Relaxed structures: Pn-3m Cu2O(110) on P42/mnm GeO2(110)

2 cells of Cu2O(110) on 3 of GeO2(110), with [1-10] along [1-10]; the film is strained by +3.8% and +1.7% in the plane and −4.8% along its normal. The learned potential PET-MAD placed the film on the substrate, for up to three pairs of terminations. DFT then relaxed up to 6 Å on each side of the interface, with the rest of the substrate held and the rest of the film rigid, and the same atoms of each slab alone.

The interface (64 Cu, 36 Ge and 104 O atoms), relaxed in r2SCAN+rVV10:
204
Lattice="0 6.2219 0 -8.6258 0 0 0 0 56" pbc="T T F"
O -5.753 0.003 7.303
O -2.878 0.003 7.303
O -0.003 0.003 7.303
O -7.189 1.957 8.401
O -4.314 1.957 8.401
O -1.438 1.957 8.401
O -7.19 4.259 8.392
O -4.315 4.259 8.392
O -1.44 4.259 8.392
Ge -7.191 6.22 8.378
Ge -4.315 6.22 8.378
Ge -1.44 6.22 8.378
Ge -5.752 3.109 8.688
Ge -2.877 3.109 8.688
Ge -0.002 3.109 8.688
O -5.75 6.217 9.743
O -2.875 6.217 9.743
O 0 6.217 9.743
O -5.751 3.111 10.485
O -2.876 3.111 10.485
O -0.001 3.111 10.485
Ge -5.751 6.221 11.616
Ge -2.876 6.221 11.616
Ge 0 6.221 11.616
O -7.189 1.223 11.669
O -4.313 1.223 11.669
O -1.438 1.223 11.669
Ge -7.188 3.11 11.724
Ge -4.313 3.11 11.724
Ge -1.438 3.11 11.724
O -7.188 4.997 11.674
O -4.313 4.997 11.674
O -1.438 4.997 11.674
O -5.751 3.111 12.881
O -2.875 3.111 12.881
O 0 3.111 12.881
O -5.751 0 13.572
O -2.875 0 13.572
O 0 0 13.572
Ge -7.188 0 14.782
Ge -4.313 0 14.782
Ge -1.438 0 14.782
O -7.188 1.901 14.782
O -4.313 1.901 14.782
O -1.438 1.901 14.782
Ge -5.751 3.111 14.782
Ge -2.875 3.111 14.782
Ge 0 3.111 14.782
O -7.188 4.321 14.782
O -4.313 4.321 14.782
O -1.438 4.321 14.782
O -5.751 0 15.992
O -2.875 0 15.992
O 0 0 15.992
O -5.751 3.111 16.683
O -2.875 3.111 16.683
O 0 3.111 16.683
Ge -5.751 0 17.893
Ge -2.875 0 17.893
Ge 0 0 17.893
O -7.188 1.21 17.893
O -4.313 1.21 17.893
O -1.438 1.21 17.893
Ge -7.188 3.111 17.893
Ge -4.313 3.111 17.893
Ge -1.438 3.111 17.893
O -7.188 5.012 17.893
O -4.313 5.012 17.893
O -1.438 5.012 17.893
O -5.751 3.111 19.103
O -2.875 3.111 19.103
O 0 3.111 19.103
O -5.751 0 19.794
O -2.875 0 19.794
O 0 0 19.794
Ge -7.188 0 20.966
Ge -4.314 0 20.966
Ge -1.437 0 20.965
O -7.188 1.893 21.023
O -4.317 1.892 21.013
O -1.434 1.891 21.014
Ge -5.751 3.111 21.039
Ge -2.874 3.111 21.028
O -7.187 4.329 21.023
O -4.317 4.33 21.014
O -1.434 4.331 21.014
Ge 0 3.111 21.052
O -8.621 0.001 22.209
O -5.754 -0.001 22.21
O -2.874 0 22.202
O -2.876 3.111 22.908
O -8.624 3.111 22.956
O -5.748 3.111 22.953
Ge -5.744 0 24.029
Ge -2.873 0 24.017
Ge -0.001 0 24.024
Ge -4.289 3.111 24.218
Ge -1.47 3.111 24.242
O -7.182 1.175 24.299
O -4.31 1.17 24.263
O -1.437 1.172 24.268
Ge -7.172 3.111 24.252
O -7.182 5.047 24.299
O -4.31 5.052 24.262
O -1.437 5.051 24.268
O -5.707 3.11 25.404
O -2.887 3.111 25.358
O -0.02 3.112 25.361
Cu -4.759 3.098 27.089
Cu -8.397 3.103 27.162
O -5.598 6.205 27.836
O -1.344 6.199 27.962
Cu -2.271 1.526 28.221
Cu -2.268 4.647 28.221
Cu -6.481 1.51 28.3
O -3.284 3.087 28.268
Cu -6.481 4.679 28.302
O -7.41 3.094 28.677
Cu -4.541 6.202 29.33
Cu -0.287 6.199 29.44
Cu -4.495 3.085 29.667
Cu -0.275 3.088 29.753
O -7.792 6.197 30.929
O -3.528 6.195 30.893
Cu -6.777 1.524 31.024
Cu -2.531 1.523 30.976
O -5.771 3.086 31.022
Cu -6.777 4.649 31.025
Cu -2.532 4.646 30.975
O -1.55 3.084 31.079
Cu -4.581 3.086 32.389
Cu -0.268 3.086 32.389
Cu -4.582 6.195 32.394
Cu -0.27 6.195 32.394
Cu -6.738 1.532 33.819
Cu -2.425 1.532 33.819
O -7.739 3.085 33.819
O -3.426 3.085 33.819
Cu -6.737 4.637 33.82
Cu -2.424 4.637 33.82
O -5.741 6.195 33.82
O -1.428 6.195 33.82
Cu -4.582 3.084 35.248
Cu -0.27 3.084 35.248
Cu -4.581 6.197 35.243
Cu -0.268 6.197 35.243
Cu -6.737 1.526 36.674
Cu -2.424 1.526 36.674
O -5.741 3.084 36.674
O -1.428 3.084 36.674
Cu -6.738 4.642 36.673
Cu -2.425 4.642 36.673
O -7.739 6.196 36.672
O -3.426 6.196 36.672
Cu -4.581 3.086 38.097
Cu -0.268 3.086 38.097
Cu -4.582 6.195 38.101
Cu -0.27 6.195 38.101
Cu -6.738 1.532 39.526
Cu -2.425 1.532 39.526
O -7.739 3.085 39.526
O -3.426 3.085 39.526
Cu -6.737 4.637 39.528
Cu -2.424 4.637 39.528
O -5.741 6.195 39.528
O -1.428 6.195 39.528
Cu -4.582 3.084 40.955
Cu -0.27 3.084 40.955
Cu -4.581 6.197 40.951
Cu -0.268 6.197 40.951
Cu -6.737 1.526 42.382
Cu -2.424 1.526 42.382
O -5.741 3.084 42.381
O -1.428 3.084 42.381
Cu -6.738 4.642 42.38
Cu -2.425 4.642 42.38
O -7.739 6.196 42.38
O -3.426 6.196 42.38
Cu -4.581 3.086 43.805
Cu -0.268 3.086 43.805
Cu -4.582 6.195 43.809
Cu -0.27 6.195 43.809
Cu -6.809 1.52 45.218
Cu -2.496 1.52 45.218
Cu -6.806 4.653 45.22
Cu -2.493 4.653 45.22
O -5.777 6.198 45.184
O -1.464 6.198 45.184
O -7.804 3.089 45.273
O -3.491 3.089 45.273
Cu -4.434 6.198 46.472
Cu -0.121 6.198 46.472
Cu -4.698 3.086 46.693
Cu -0.385 3.086 46.693
Cu -6.934 1.599 47.976
Cu -2.621 1.599 47.976
Cu -6.931 4.579 47.975
Cu -2.618 4.579 47.975
O -5.909 3.088 48.05
O -1.596 3.088 48.05
O -7.829 6.2 48.13
O -3.516 6.2 48.13
Cu -5.332 6.199 48.712
Cu -1.02 6.199 48.712

The strained slab of Pn-3m Cu2O(110) alone (64 Cu and 32 O atoms), relaxed in r2SCAN+rVV10:
96
Lattice="0 6.2219 0 -8.6258 0 0 0 0 34.56" pbc="T T F"
Cu -0.337 1.536 6.982
Cu -4.65 4.643 6.982
O -1.514 0.101 7.224
O -7.779 2.967 7.212
O -3.466 3.212 7.212
O -5.827 6.079 7.224
Cu -6.575 1.54 7.438
Cu -2.723 1.527 7.436
Cu -2.261 4.639 7.439
Cu -7.035 4.653 7.435
Cu -4.722 0.158 8.734
Cu -4.543 2.911 8.738
Cu -0.229 3.266 8.739
Cu -0.41 6.019 8.734
O -3.465 0.024 10.117
Cu -6.754 1.469 10.145
Cu -2.476 1.593 10.147
Cu -6.789 4.576 10.147
Cu -2.44 4.7 10.145
O -7.778 6.145 10.117
O -5.758 3.034 10.152
O -1.445 3.135 10.152
Cu -4.584 3.081 11.555
Cu -0.271 3.081 11.555
Cu -4.585 6.19 11.559
Cu -0.272 6.19 11.559
Cu -6.741 1.527 12.984
Cu -2.428 1.527 12.984
O -7.742 3.08 12.984
O -3.429 3.08 12.984
Cu -6.739 4.632 12.985
Cu -2.426 4.632 12.985
O -5.743 6.19 12.985
O -1.431 6.19 12.985
Cu -4.585 3.079 14.413
Cu -0.272 3.079 14.413
Cu -4.584 6.192 14.408
Cu -0.271 6.192 14.408
Cu -6.739 1.521 15.839
Cu -2.426 1.521 15.839
O -5.743 3.079 15.839
O -1.431 3.079 15.839
Cu -6.741 4.638 15.838
Cu -2.428 4.638 15.838
O -7.742 6.191 15.837
O -3.429 6.191 15.837
Cu -4.584 3.081 17.262
Cu -0.271 3.081 17.262
Cu -4.585 6.19 17.267
Cu -0.272 6.19 17.267
Cu -6.741 1.527 18.692
Cu -2.428 1.527 18.692
O -7.742 3.08 18.691
O -3.429 3.08 18.691
Cu -6.739 4.632 18.693
Cu -2.426 4.632 18.693
O -5.743 6.19 18.692
O -1.431 6.19 18.692
Cu -4.585 3.079 20.12
Cu -0.272 3.079 20.12
Cu -4.584 6.192 20.116
Cu -0.271 6.192 20.116
Cu -6.739 1.521 21.547
Cu -2.426 1.521 21.547
O -5.743 3.079 21.546
O -1.431 3.079 21.546
Cu -6.741 4.638 21.545
Cu -2.428 4.638 21.545
O -7.742 6.191 21.545
O -3.429 6.191 21.545
Cu -4.584 3.081 22.97
Cu -0.271 3.081 22.97
Cu -4.585 6.19 22.974
Cu -0.272 6.19 22.974
O -5.78 6.193 24.349
O -1.467 6.193 24.349
Cu -6.812 1.515 24.383
Cu -2.499 1.515 24.383
O -7.807 3.084 24.438
O -3.494 3.084 24.438
Cu -6.808 4.648 24.385
Cu -2.495 4.648 24.385
Cu -4.436 6.193 25.637
Cu -0.123 6.193 25.637
Cu -4.701 3.081 25.858
Cu -0.388 3.081 25.858
Cu -6.937 1.594 27.141
Cu -2.624 1.594 27.141
Cu -6.933 4.574 27.141
Cu -2.62 4.574 27.141
O -5.912 3.083 27.215
O -1.599 3.083 27.215
O -7.832 6.195 27.295
O -3.519 6.195 27.295
Cu -5.335 6.194 27.877
Cu -1.022 6.194 27.877
